Relaxed crystal structures

MgMoO4 (C2/m), no spin, relaxed in r2SCAN+U+rVV10:
{"group": "C2/m", "cell": {"a": 10.258, "b": 9.231, "c": 7.03, "beta": 107.42}, "sites": [["Mg", "4g", 0, 0.1788, 0], ["Mg", "4i", 0.2007, 0, 0.3573], ["Mo", "4h", 0, 0.249, 0.5], ["Mo", "4i", 0.2692, 0, 0.9048], ["O", "4i", 0.1406, 0, 0.0394], ["O", "4i", 0.1978, 0, 0.6439], ["O", "8j", 0.0414, 0.1525, 0.3027], ["O", "8j", 0.1345, 0.3433, 0.0278], ["O", "8j", 0.1427, 0.3552, 0.6094]]}

Cr3MoO6 (R3), relaxed in r2SCAN+U+rVV10:
{"group": "R3", "cell": {"a": 5.048, "c": 13.849}, "sites": [["Cr", "3a", 0, 0, 0], ["Cr", "3a", 0, 0, 0.1949], ["Cr", "3a", 0, 0, 0.5018], ["Mo", "3a", 0, 0, 0.6969], ["O", "9b", 0.0074, 0.6881, 0.5947], ["O", "9b", 0.0217, 0.3082, 0.0994]]}

Na3VO4 (Pmn21), no spin, relaxed in r2SCAN+U+rVV10:
{"group": "Pmn2_1", "cell": {"a": 7.016, "b": 6.059, "c": 5.455}, "sites": [["Na", "2a", 0, 0.157, 0], ["Na", "4b", 0.244, 0.3263, 0.4979], ["V", "2a", 0, 0.8242, 0.4848], ["O", "2a", 0, 0.0939, 0.5824], ["O", "2a", 0, 0.8206, 0.1724], ["O", "4b", 0.2025, 0.6903, 0.5838]]}
